Relaxed crystal structures

Sr16Ni15RuO48 (P1), relaxed in r2SCAN+U:
{"group": "P1", "cell": {"a": 11.129, "b": 10.703, "c": 10.841, "alpha": 59.69, "beta": 60.87, "gamma": 75.85}, "sites": [["Sr", "1a", 0.375, 0.1667, 0.9792], ["Sr", "1a", 0.1339, 0.34, 0.7638], ["Sr", "1a", 0.3757, 0.1669, 0.4835], ["Sr", "1a", 0.1308, 0.3374, 0.2676], ["Sr", "1a", 0.3791, 0.671, 0.9777], ["Sr", "1a", 0.1312, 0.8347, 0.7669], ["Sr", "1a", 0.3799, 0.6674, 0.4786], ["Sr", "1a", 0.1344, 0.8334, 0.2691], ["Sr", "1a", 0.8699, 0.1716, 0.7209], ["Sr", "1a", 0.625, 0.3348, 0.5212], ["Sr", "1a", 0.8757, 0.1713, 0.2333], ["Sr", "1a", 0.6243, 0.3391, 0.02], ["Sr", "1a", 0.8774, 0.6696, 0.7284], ["Sr", "1a", 0.6242, 0.8379, 0.5229], ["Sr", "1a", 0.8767, 0.6622, 0.2318], ["Sr", "1a", 0.6167, 0.8396, 0.019], ["Ru", "1a", 0.9554, 1.0062, 1.0155], ["Ni", "1a", 0.2136, 0.0003, 0.8982], ["Ni", "1a", -0.0444, 0.0023, 0.521], ["Ni", "1a", 0.203, 0.0025, 0.3991], ["Ni", "1a", 0.0518, 0.5027, -0.0258], ["Ni", "1a", 0.3016, 0.5031, 0.8494], ["Ni", "1a", 0.0516, 0.5024, 0.4746], ["Ni", "1a", 0.3016, 0.5015, 0.3504], ["Ni", "1a", 0.4606, 0.002, 0.7728], ["Ni", "1a", 0.708, 0.0033, 0.6443], ["Ni", "1a", 0.4502, 0.0031, 0.2761], ["Ni", "1a", 0.6967, 0.0025, 0.1524], ["Ni", "1a", 0.5512, 0.5036, 0.724], ["Ni", "1a", 0.8014, 0.5041, 0.5989], ["Ni", "1a", 0.5514, 0.5014, 0.226], ["Ni", "1a", 0.8016, 0.5032, 0.099], ["O", "1a", 0.3344, 0.1563, 0.759], ["O", "1a", 0.1787, 0.3495, -0.0127], ["O", "1a", 0.0795, 0.0784, 0.3078], ["O", "1a", 0.4273, 0.4243, 0.4398], ["O", "1a", 0.4276, 0.4263, 0.7111], ["O", "1a", 0.0825, 0.0853, 0.0332], ["O", "1a", 0.3256, 0.1566, 0.2612], ["O", "1a", 0.1783, 0.3487, 0.4882], ["O", "1a", 0.0682, 0.0887, 0.7964], ["O", "1a", 0.4275, 0.4269, 0.9376], ["O", "1a", 0.4273, 0.4247, 0.213], ["O", "1a", 0.0774, 0.08, 0.5349], ["O", "1a", 0.4279, 0.6569, 0.7091], ["O", "1a", 0.0811, 0.8434, 0.0359], ["O", "1a", 0.179, 0.5788, 0.2597], ["O", "1a", 0.3257, 0.9263, 0.4904], ["O", "1a", 0.3352, 0.9237, 0.761], ["O", "1a", 0.1785, 0.5798, -0.0143], ["O", "1a", 0.4282, 0.6541, 0.2121], ["O", "1a", 0.0776, 0.8483, 0.5382], ["O", "1a", 0.1783, 0.5796, 0.7591], ["O", "1a", 0.3482, 0.9201, 0.9912], ["O", "1a", 0.3265, 0.9247, 0.2641], ["O", "1a", 0.1783, 0.579, 0.4867], ["O", "1a", 0.8305, 0.1576, 0.505], ["O", "1a", 0.6773, 0.3508, 0.7373], ["O", "1a", 0.5728, 0.0797, 0.0629], ["O", "1a", 0.9284, 0.4262, 0.1875], ["O", "1a", 0.9277, 0.4265, 0.4607], ["O", "1a", 0.5856, 0.0819, 0.7815], ["O", "1a", 0.8174, 0.1617, 1.012], ["O", "1a", 0.6788, 0.349, 0.2376], ["O", "1a", 0.5819, 0.0805, 0.556], ["O", "1a", 0.9277, 0.4267, 0.6874], ["O", "1a", 0.9284, 0.4259, 0.9608], ["O", "1a", 0.5741, 0.08, 0.2887], ["O", "1a", 0.9297, 0.6567, 0.458], ["O", "1a", 0.5835, 0.8489, 0.7847], ["O", "1a", 0.6771, 0.5792, 0.0107], ["O", "1a", 0.8209, 0.9241, 0.2442], ["O", "1a", 0.8301, 0.9255, 0.5085], ["O", "1a", 0.6778, 0.5806, 0.7356], ["O", "1a", 0.9293, 0.6565, 0.9589], ["O", "1a", 0.5731, 0.8495, 0.2913], ["O", "1a", 0.6775, 0.5803, 0.5093], ["O", "1a", 0.8302, 0.9262, 0.7353], ["O", "1a", 0.8163, 0.9233, 1.0141], ["O", "1a", 0.6777, 0.5788, 0.237]]}

Sr16Ni15OsO48 (Cm), relaxed in r2SCAN+U:
{"group": "Cm", "cell": {"a": 18.505, "b": 10.847, "c": 13.419, "beta": 133.54}, "sites": [["Sr", "2a", 0, 0, 0], ["Sr", "2a", 0.0314, 0, 0.742], ["Sr", "2a", 0.2437, 0, 0.5], ["Sr", "2a", 0.2858, 0, 0.2529], ["Sr", "2a", 0.4903, 0, 0.9939], ["Sr", "2a", 0.5334, 0, 0.7408], ["Sr", "2a", 0.742, 0, 0.4981], ["Sr", "2a", 0.7829, 0, 0.2536], ["Sr", "4b", 0.035, 0.2539, 0.2479], ["Sr", "4b", 0.2386, 0.2397, 0.9959], ["Sr", "4b", 0.2788, 0.2533, 0.7417], ["Sr", "4b", 0.4918, 0.2485, 0.494], ["Ni", "2a", 0.1161, 0, 0.5789], ["Ni", "2a", 0.2395, 0, 0.8255], ["Ni", "2a", 0.3635, 0, 0.0733], ["Ni", "2a", 0.4878, 0, 0.3218], ["Ni", "2a", 0.6124, 0, 0.5711], ["Ni", "2a", 0.7375, 0, 0.8209], ["Ni", "2a", 0.9935, 0, 0.3335], ["Ni", "4b", 0.0373, 0.2502, 0.9214], ["Ni", "4b", 0.1626, 0.2495, 0.1717], ["Ni", "4b", 0.2871, 0.2496, 0.4214], ["Ni", "4b", 0.4123, 0.25, 0.6713], ["Os", "2a", 0.8617, 0, 0.0726], ["O", "2a", 0.0069, 0, 0.203], ["O", "2a", 0.2229, 0, 0.9472], ["O", "2a", 0.2535, 0, 0.7], ["O", "2a", 0.4714, 0, 0.4431], ["O", "2a", 0.5011, 0, 0.1944], ["O", "2a", 0.7229, 0, 0.9612], ["O", "2a", 0.7502, 0, 0.6875], ["O", "2a", 0.976, 0, 0.4531], ["O", "4b", 0.0247, 0.2496, 0.0488], ["O", "4b", 0.0523, 0.2498, 0.798], ["O", "4b", 0.087, 0.3863, 0.4427], ["O", "4b", 0.0923, 0.114, 0.4533], ["O", "4b", 0.1304, 0.3823, 0.6869], ["O", "4b", 0.1382, 0.1135, 0.7004], ["O", "4b", 0.1393, 0.136, 0.0481], ["O", "4b", 0.1396, 0.3625, 0.049], ["O", "4b", 0.1871, 0.1362, 0.2982], ["O", "4b", 0.187, 0.3628, 0.2975], ["O", "4b", 0.2741, 0.2495, 0.5483], ["O", "4b", 0.3023, 0.2496, 0.2983], ["O", "4b", 0.3386, 0.1135, 0.9474], ["O", "4b", 0.3499, 0.376, 0.9632], ["O", "4b", 0.3861, 0.1137, 0.1957], ["O", "4b", 0.3883, 0.1366, 0.5471], ["O", "4b", 0.3884, 0.3631, 0.5469], ["O", "4b", 0.389, 0.3832, 0.2052], ["O", "4b", 0.4373, 0.1371, 0.7976], ["O", "4b", 0.4375, 0.3632, 0.7981]]}

Sr15Ni16ZrO48 (P1), relaxed in r2SCAN+U:
{"group": "P1", "cell": {"a": 11.203, "b": 10.652, "c": 10.789, "alpha": 59.72, "beta": 59.92, "gamma": 75.19}, "sites": [["Zr", "1a", 0.4394, 0.201, 0.9397], ["Sr", "1a", 0.1243, 0.3301, 0.7713], ["Sr", "1a", 0.375, 0.1667, 0.4802], ["Sr", "1a", 0.1233, 0.334, 0.2696], ["Sr", "1a", 0.3758, 0.6679, 0.9787], ["Sr", "1a", 0.1224, 0.8362, 0.771], ["Sr", "1a", 0.3729, 0.6675, 0.4762], ["Sr", "1a", 0.1211, 0.839, 0.2647], ["Sr", "1a", 0.8772, 0.167, 0.7326], ["Sr", "1a", 0.6315, 0.3392, 0.5067], ["Sr", "1a", 0.8734, 0.1607, 0.231], ["Sr", "1a", 0.6403, 0.338, 0.0195], ["Sr", "1a", 0.8785, 0.6654, 0.7241], ["Sr", "1a", 0.6234, 0.8323, 0.5208], ["Sr", "1a", 0.8783, 0.6679, 0.2331], ["Sr", "1a", 0.6259, 0.8305, 0.0257], ["Ni", "1a", -0.0488, -0.0036, 0.0272], ["Ni", "1a", 0.2006, 0.0006, 0.8966], ["Ni", "1a", -0.0525, 0.0019, 0.527], ["Ni", "1a", 0.1978, 0.0015, 0.3909], ["Ni", "1a", 0.0475, 0.4961, -0.0218], ["Ni", "1a", 0.295, 0.4935, 0.8554], ["Ni", "1a", 0.0472, 0.5005, 0.4775], ["Ni", "1a", 0.2978, 0.4993, 0.3512], ["Ni", "1a", 0.4474, 0.0035, 0.7744], ["Ni", "1a", 0.6974, 0.0039, 0.6538], ["Ni", "1a", 0.4461, 0.0012, 0.2668], ["Ni", "1a", 0.7004, -0.0027, 0.153], ["Ni", "1a", 0.544, 0.4918, 0.7333], ["Ni", "1a", 0.796, 0.4991, 0.6042], ["Ni", "1a", 0.5481, 0.5011, 0.2252], ["Ni", "1a", 0.7986, 0.5009, 0.1011], ["O", "1a", 0.322, 0.156, 0.7577], ["O", "1a", 0.1772, 0.338, -0.0072], ["O", "1a", 0.0674, 0.0717, 0.312], ["O", "1a", 0.4234, 0.4243, 0.4403], ["O", "1a", 0.4238, 0.4025, 0.7269], ["O", "1a", 0.0735, 0.078, 0.034], ["O", "1a", 0.3228, 0.1564, 0.227], ["O", "1a", 0.1766, 0.3441, 0.4892], ["O", "1a", 0.0766, 0.0744, 0.8067], ["O", "1a", 0.4174, 0.407, 0.9517], ["O", "1a", 0.4287, 0.4229, 0.2098], ["O", "1a", 0.0728, 0.0843, 0.529], ["O", "1a", 0.4228, 0.6476, 0.7134], ["O", "1a", 0.0786, 0.8438, 0.0367], ["O", "1a", 0.1769, 0.5751, 0.2602], ["O", "1a", 0.3198, 0.9354, 0.4805], ["O", "1a", 0.3307, 0.9218, 0.7578], ["O", "1a", 0.1725, 0.5742, -0.0109], ["O", "1a", 0.4246, 0.6544, 0.2095], ["O", "1a", 0.0724, 0.8481, 0.5438], ["O", "1a", 0.1777, 0.5711, 0.7618], ["O", "1a", 0.3215, 0.9273, 0.9878], ["O", "1a", 0.3226, 0.9129, 0.2646], ["O", "1a", 0.1724, 0.576, 0.4903], ["O", "1a", 0.8216, 0.1563, 0.5117], ["O", "1a", 0.6352, 0.3127, 0.7818], ["O", "1a", 0.5588, 0.0792, 0.0477], ["O", "1a", 0.9213, 0.4225, 0.1928], ["O", "1a", 0.9256, 0.4221, 0.4642], ["O", "1a", 0.5557, 0.091, 0.7941], ["O", "1a", 0.8261, 0.1517, 1.0118], ["O", "1a", 0.676, 0.3466, 0.2393], ["O", "1a", 0.5772, 0.0783, 0.5589], ["O", "1a", 0.9207, 0.4228, 0.6947], ["O", "1a", 0.9258, 0.4208, 0.9637], ["O", "1a", 0.5641, 0.0853, 0.2795], ["O", "1a", 0.933, 0.661, 0.4557], ["O", "1a", 0.5723, 0.8505, 0.7953], ["O", "1a", 0.6786, 0.5782, 0.0082], ["O", "1a", 0.8366, 0.9174, 0.248], ["O", "1a", 0.8183, 0.9216, 0.5238], ["O", "1a", 0.6628, 0.5698, 0.7492], ["O", "1a", 0.9271, 0.6523, 0.9598], ["O", "1a", 0.5682, 0.8468, 0.2917], ["O", "1a", 0.6694, 0.5654, 0.5193], ["O", "1a", 0.8191, 0.93, 0.7449], ["O", "1a", 0.8284, 0.9156, 1.0169], ["O", "1a", 0.6721, 0.5794, 0.2385]]}

Sr16Ni15IrO48 (P-1), relaxed in r2SCAN+U:
{"group": "P-1", "cell": {"a": 10.419, "b": 10.757, "c": 10.85, "alpha": 60.29, "beta": 66.54, "gamma": 74.97}, "sites": [["Sr", "2i", 0.1291, 0.3319, 0.7718], ["Sr", "2i", 0.1294, 0.8346, 0.7661], ["Sr", "2i", 0.1395, 0.3338, 0.2585], ["Sr", "2i", 0.1385, 0.8381, 0.2591], ["Sr", "2i", 0.3694, 0.6665, 0.4826], ["Sr", "2i", 0.3714, 0.6665, 0.9801], ["Sr", "2i", 0.3722, 0.1664, 0.4811], ["Sr", "2i", 0.3763, 0.1683, 0.9763], ["Ni", "1a", 0, 0, 0], ["Ni", "1b", 0, 0, 0.5], ["Ni", "1c", 0, 0.5, 0], ["Ni", "2i", 0.2464, 0.5008, 0.8748], ["Ni", "2i", 0.2502, 0.0005, 0.3738], ["Ni", "2i", 0.2495, 0.0013, 0.873], ["Ni", "2i", 0.261, 0.5011, 0.3674], ["Ni", "2i", 0.4932, 0.4999, 0.7532], ["Ni", "2i", 0.4996, 0.0002, 0.7501], ["Ir", "1g", 0, 0.5, 0.5], ["O", "2i", 0.0978, 0.5768, 0.7961], ["O", "2i", 0.0992, 0.078, 0.7959], ["O", "2i", 0.1008, 0.0767, 0.2961], ["O", "2i", 0.1114, 0.5804, 0.2835], ["O", "2i", 0.1362, 0.5775, 0.007], ["O", "2i", 0.1366, 0.3465, 0.0077], ["O", "2i", 0.1382, 0.0764, 0.5066], ["O", "2i", 0.1378, 0.0772, 0.0066], ["O", "2i", 0.1382, 0.8482, 0.0056], ["O", "2i", 0.1383, 0.8479, 0.5063], ["O", "2i", 0.1493, 0.5802, 0.5029], ["O", "2i", 0.15, 0.3423, 0.5027], ["O", "2i", 0.3581, 0.4236, 0.7427], ["O", "2i", 0.3575, 0.6542, 0.7426], ["O", "2i", 0.3626, 0.154, 0.7407], ["O", "2i", 0.3628, 0.9248, 0.7402], ["O", "2i", 0.3635, 0.1535, 0.2403], ["O", "2i", 0.3638, 0.9244, 0.2397], ["O", "2i", 0.3712, 0.655, 0.2356], ["O", "2i", 0.3716, 0.4238, 0.2359], ["O", "2i", 0.3929, 0.4235, 0.9564], ["O", "2i", 0.3972, 0.9241, 0.9532], ["O", "2i", 0.3986, 0.9239, 0.4526], ["O", "2i", 0.406, 0.4239, 0.4495]]}

Sr16Ni15PdO48 (Cm), relaxed in r2SCAN+U:
{"group": "Cm", "cell": {"a": 18.452, "b": 10.818, "c": 13.409, "beta": 133.47}, "sites": [["Sr", "2a", 0, 0, 0], ["Sr", "2a", 0.0384, 0, 0.7466], ["Sr", "2a", 0.2476, 0, 0.4966], ["Sr", "2a", 0.2886, 0, 0.2468], ["Sr", "2a", 0.4974, 0, 0.9969], ["Sr", "2a", 0.538, 0, 0.7472], ["Sr", "2a", 0.746, 0, 0.4918], ["Sr", "2a", 0.788, 0, 0.2464], ["Sr", "4b", 0.0401, 0.2509, 0.2505], ["Sr", "4b", 0.2502, 0.2481, 0.0016], ["Sr", "4b", 0.2901, 0.2483, 0.7491], ["Sr", "4b", 0.4957, 0.2504, 0.4947], ["Ni", "2a", 0.0437, 0, 0.4232], ["Ni", "2a", 0.1673, 0, 0.6706], ["Ni", "2a", 0.2911, 0, 0.9179], ["Ni", "2a", 0.4146, 0, 0.1647], ["Ni", "2a", 0.5372, 0, 0.4107], ["Ni", "2a", 0.797, 0, 0.9294], ["Ni", "2a", 0.9203, 0, 0.1759], ["Ni", "4b", 0.1187, 0.2504, 0.0733], ["Ni", "4b", 0.2437, 0.2501, 0.3232], ["Ni", "4b", 0.3686, 0.25, 0.5731], ["Ni", "4b", 0.4939, 0.25, 0.8232], ["Pd", "2a", 0.6672, 0, 0.6696], ["O", "2a", 0.0292, 0, 0.5484], ["O", "2a", 0.0598, 0, 0.3011], ["O", "2a", 0.2768, 0, 0.0437], ["O", "2a", 0.3074, 0, 0.7961], ["O", "2a", 0.5193, 0, 0.5342], ["O", "2a", 0.5545, 0, 0.2905], ["O", "2a", 0.7821, 0, 0.0534], ["O", "2a", 0.8161, 0, 0.8091], ["O", "4b", 0.007, 0.2503, 0.6958], ["O", "4b", 0.0941, 0.1368, 0.9471], ["O", "4b", 0.094, 0.3636, 0.9469], ["O", "4b", 0.1381, 0.3823, 0.5324], ["O", "4b", 0.1423, 0.1369, 0.1972], ["O", "4b", 0.1421, 0.3639, 0.197], ["O", "4b", 0.1447, 0.1137, 0.5482], ["O", "4b", 0.1915, 0.1137, 0.7958], ["O", "4b", 0.1973, 0.3832, 0.8091], ["O", "4b", 0.2285, 0.25, 0.4463], ["O", "4b", 0.2572, 0.2503, 0.1967], ["O", "4b", 0.3436, 0.1367, 0.4463], ["O", "4b", 0.3439, 0.3636, 0.4468], ["O", "4b", 0.3922, 0.1364, 0.6969], ["O", "4b", 0.3918, 0.3634, 0.6963], ["O", "4b", 0.3925, 0.114, 0.0431], ["O", "4b", 0.3976, 0.3864, 0.0534], ["O", "4b", 0.4379, 0.1141, 0.2893], ["O", "4b", 0.4437, 0.3863, 0.3003], ["O", "4b", 0.4786, 0.2497, 0.9463]]}

Sr16Ni15IrO48 (Cm), relaxed in r2SCANh:
{"group": "Cm", "cell": {"a": 18.436, "b": 10.807, "c": 13.367, "beta": 133.57}, "sites": [["Sr", "2a", 0, 0, 0], ["Sr", "2a", 0.0383, 0, 0.7464], ["Sr", "2a", 0.2474, 0, 0.4959], ["Sr", "2a", 0.2892, 0, 0.2472], ["Sr", "2a", 0.4976, 0, 0.9977], ["Sr", "2a", 0.5374, 0, 0.7475], ["Sr", "2a", 0.7458, 0, 0.4914], ["Sr", "2a", 0.7879, 0, 0.2462], ["Sr", "4b", 0.0402, 0.2512, 0.2512], ["Sr", "4b", 0.25, 0.2481, 0.0011], ["Sr", "4b", 0.2906, 0.2469, 0.7496], ["Sr", "4b", 0.4953, 0.2504, 0.494], ["Ni", "2a", 0.0436, 0, 0.4231], ["Ni", "2a", 0.1672, 0, 0.6703], ["Ni", "2a", 0.2908, 0, 0.9174], ["Ni", "2a", 0.4141, 0, 0.1638], ["Ni", "2a", 0.5364, 0, 0.4091], ["Ni", "2a", 0.7975, 0, 0.9301], ["Ni", "2a", 0.9204, 0, 0.1759], ["Ni", "4b", 0.1185, 0.2504, 0.0728], ["Ni", "4b", 0.2435, 0.2501, 0.3227], ["Ni", "4b", 0.3684, 0.25, 0.5726], ["Ni", "4b", 0.4937, 0.25, 0.8227], ["Ir", "2a", 0.6672, 0, 0.6692], ["O", "2a", 0.0296, 0, 0.5483], ["O", "2a", 0.0594, 0, 0.3011], ["O", "2a", 0.2769, 0, 0.043], ["O", "2a", 0.3068, 0, 0.7958], ["O", "2a", 0.5193, 0, 0.5342], ["O", "2a", 0.5537, 0, 0.2894], ["O", "2a", 0.7826, 0, 0.0533], ["O", "2a", 0.8157, 0, 0.8079], ["O", "4b", 0.0062, 0.2503, 0.6952], ["O", "4b", 0.0935, 0.3629, 0.9463], ["O", "4b", 0.0936, 0.1376, 0.9464], ["O", "4b", 0.1381, 0.3821, 0.5321], ["O", "4b", 0.1423, 0.1377, 0.1967], ["O", "4b", 0.1421, 0.3631, 0.1965], ["O", "4b", 0.1444, 0.113, 0.5481], ["O", "4b", 0.1915, 0.113, 0.7954], ["O", "4b", 0.1969, 0.3829, 0.8079], ["O", "4b", 0.2289, 0.25, 0.4457], ["O", "4b", 0.2565, 0.2504, 0.1961], ["O", "4b", 0.3431, 0.1375, 0.4457], ["O", "4b", 0.3434, 0.3629, 0.4462], ["O", "4b", 0.392, 0.1134, 0.0423], ["O", "4b", 0.3922, 0.1371, 0.6962], ["O", "4b", 0.3917, 0.3626, 0.6958], ["O", "4b", 0.3975, 0.387, 0.0534], ["O", "4b", 0.4375, 0.1136, 0.2882], ["O", "4b", 0.444, 0.387, 0.3004], ["O", "4b", 0.4789, 0.2497, 0.9458]]}

Sr16Ni15RhO48 (Cm), relaxed in r2SCAN+U:
{"group": "Cm", "cell": {"a": 18.466, "b": 10.82, "c": 13.397, "beta": 133.54}, "sites": [["Sr", "2a", 0, 0, 0], ["Sr", "2a", 0.0386, 0, 0.747], ["Sr", "2a", 0.2477, 0, 0.4967], ["Sr", "2a", 0.2894, 0, 0.248], ["Sr", "2a", 0.4978, 0, 0.9977], ["Sr", "2a", 0.5382, 0, 0.7479], ["Sr", "2a", 0.7464, 0, 0.4931], ["Sr", "2a", 0.7881, 0, 0.2465], ["Sr", "4b", 0.0405, 0.251, 0.2516], ["Sr", "4b", 0.2501, 0.2484, 0.0015], ["Sr", "4b", 0.2907, 0.2478, 0.7501], ["Sr", "4b", 0.4961, 0.2506, 0.4956], ["Ni", "2a", 0.0433, 0, 0.4225], ["Ni", "2a", 0.1673, 0, 0.6705], ["Ni", "2a", 0.2914, 0, 0.9185], ["Ni", "2a", 0.4151, 0, 0.1658], ["Ni", "2a", 0.5378, 0, 0.4124], ["Ni", "2a", 0.7962, 0, 0.9274], ["Ni", "2a", 0.9197, 0, 0.1745], ["Ni", "4b", 0.1192, 0.2504, 0.0743], ["Ni", "4b", 0.2442, 0.2502, 0.3242], ["Ni", "4b", 0.3691, 0.25, 0.5741], ["Ni", "4b", 0.4944, 0.25, 0.8242], ["Rh", "2a", 0.667, 0, 0.6694], ["O", "2a", 0.0291, 0, 0.5482], ["O", "2a", 0.0593, 0, 0.3002], ["O", "2a", 0.2773, 0, 0.0444], ["O", "2a", 0.3075, 0, 0.7964], ["O", "2a", 0.5197, 0, 0.5359], ["O", "2a", 0.5552, 0, 0.292], ["O", "2a", 0.7813, 0, 0.0516], ["O", "2a", 0.8154, 0, 0.8065], ["O", "4b", 0.0075, 0.2502, 0.6968], ["O", "4b", 0.0946, 0.1367, 0.948], ["O", "4b", 0.0945, 0.3637, 0.9479], ["O", "4b", 0.1393, 0.3813, 0.5348], ["O", "4b", 0.1428, 0.1369, 0.1983], ["O", "4b", 0.1426, 0.3639, 0.198], ["O", "4b", 0.1445, 0.1137, 0.5479], ["O", "4b", 0.1916, 0.1137, 0.796], ["O", "4b", 0.1958, 0.3821, 0.8064], ["O", "4b", 0.2291, 0.25, 0.4474], ["O", "4b", 0.2577, 0.2504, 0.1976], ["O", "4b", 0.3441, 0.1368, 0.4474], ["O", "4b", 0.3444, 0.3638, 0.4478], ["O", "4b", 0.3924, 0.3634, 0.6975], ["O", "4b", 0.3929, 0.114, 0.0439], ["O", "4b", 0.3927, 0.1364, 0.6978], ["O", "4b", 0.3967, 0.3864, 0.0516], ["O", "4b", 0.4386, 0.1141, 0.2907], ["O", "4b", 0.4433, 0.3863, 0.2994], ["O", "4b", 0.4791, 0.2496, 0.9474]]}

Sr15Ni16TaO48 (P1), relaxed in r2SCAN+U:
{"group": "P1", "cell": {"a": 11.425, "b": 10.749, "c": 10.844, "alpha": 59.42, "beta": 58.16, "gamma": 74.24}, "sites": [["Ta", "1a", 0.457, 0.211, 0.9485], ["Sr", "1a", 0.122, 0.3277, 0.7725], ["Sr", "1a", 0.3759, 0.1681, 0.4803], ["Sr", "1a", 0.121, 0.3362, 0.2657], ["Sr", "1a", 0.3785, 0.6691, 0.9777], ["Sr", "1a", 0.1181, 0.8358, 0.7692], ["Sr", "1a", 0.3705, 0.669, 0.4719], ["Sr", "1a", 0.1128, 0.8418, 0.267], ["Sr", "1a", 0.882, 0.1645, 0.7292], ["Sr", "1a", 0.6267, 0.336, 0.5084], ["Sr", "1a", 0.875, 0.157, 0.2341], ["Sr", "1a", 0.6596, 0.346, 0.0139], ["Sr", "1a", 0.883, 0.673, 0.7156], ["Sr", "1a", 0.6236, 0.8373, 0.5257], ["Sr", "1a", 0.8749, 0.6667, 0.2338], ["Sr", "1a", 0.628, 0.8276, 0.0247], ["Ni", "1a", -0.0527, -0.0079, 0.0264], ["Ni", "1a", 0.1949, -0.0069, 0.893], ["Ni", "1a", -0.051, 0.0043, 0.5198], ["Ni", "1a", 0.1999, 0.0051, 0.3813], ["Ni", "1a", 0.0448, 0.499, -0.023], ["Ni", "1a", 0.2922, 0.4945, 0.8568], ["Ni", "1a", 0.046, 0.499, 0.4794], ["Ni", "1a", 0.2964, 0.4984, 0.3531], ["Ni", "1a", 0.4376, 0.0066, 0.7804], ["Ni", "1a", 0.6984, 0.0027, 0.6505], ["Ni", "1a", 0.4477, 0.0003, 0.2637], ["Ni", "1a", 0.6991, -0.0039, 0.1539], ["Ni", "1a", 0.542, 0.4956, 0.737], ["Ni", "1a", 0.7952, 0.5017, 0.606], ["Ni", "1a", 0.5467, 0.5012, 0.2277], ["Ni", "1a", 0.797, 0.5026, 0.1024], ["O", "1a", 0.3092, 0.1499, 0.752], ["O", "1a", 0.1704, 0.3438, -0.0042], ["O", "1a", 0.0748, 0.0742, 0.3011], ["O", "1a", 0.4174, 0.4252, 0.4453], ["O", "1a", 0.4284, 0.394, 0.7404], ["O", "1a", 0.0672, 0.0719, 0.0317], ["O", "1a", 0.3329, 0.1617, 0.1972], ["O", "1a", 0.1758, 0.3438, 0.4923], ["O", "1a", 0.0746, 0.0683, 0.8024], ["O", "1a", 0.4079, 0.415, 0.9579], ["O", "1a", 0.4337, 0.4225, 0.2102], ["O", "1a", 0.0736, 0.0911, 0.5176], ["O", "1a", 0.4227, 0.6468, 0.7094], ["O", "1a", 0.0722, 0.8385, 0.0359], ["O", "1a", 0.1801, 0.5709, 0.2608], ["O", "1a", 0.3154, 0.9454, 0.4741], ["O", "1a", 0.3416, 0.9185, 0.7493], ["O", "1a", 0.1649, 0.5795, -0.0136], ["O", "1a", 0.4234, 0.6528, 0.2105], ["O", "1a", 0.0788, 0.8542, 0.5363], ["O", "1a", 0.1815, 0.5692, 0.7585], ["O", "1a", 0.3047, 0.9161, 0.9909], ["O", "1a", 0.3295, 0.9087, 0.2623], ["O", "1a", 0.1656, 0.5759, 0.493], ["O", "1a", 0.822, 0.1567, 0.5063], ["O", "1a", 0.6332, 0.3142, 0.8009], ["O", "1a", 0.5701, 0.0729, 0.041], ["O", "1a", 0.9158, 0.4268, 0.1943], ["O", "1a", 0.927, 0.4199, 0.4684], ["O", "1a", 0.5, 0.1094, 0.8322], ["O", "1a", 0.826, 0.1488, 1.0099], ["O", "1a", 0.6759, 0.3478, 0.2417], ["O", "1a", 0.5753, 0.0852, 0.5637], ["O", "1a", 0.9133, 0.4252, 0.7004], ["O", "1a", 0.9264, 0.4216, 0.9645], ["O", "1a", 0.5603, 0.0886, 0.2751], ["O", "1a", 0.9329, 0.6582, 0.4541], ["O", "1a", 0.5664, 0.8581, 0.8052], ["O", "1a", 0.6818, 0.5793, 0.0077], ["O", "1a", 0.829, 0.9159, 0.2497], ["O", "1a", 0.8412, 0.9162, 0.504], ["O", "1a", 0.6562, 0.5777, 0.7495], ["O", "1a", 0.9237, 0.6542, 0.9576], ["O", "1a", 0.5652, 0.8474, 0.2966], ["O", "1a", 0.6721, 0.5595, 0.523], ["O", "1a", 0.8192, 0.9315, 0.7409], ["O", "1a", 0.8273, 0.9126, 1.0177], ["O", "1a", 0.665, 0.5797, 0.2433]]}
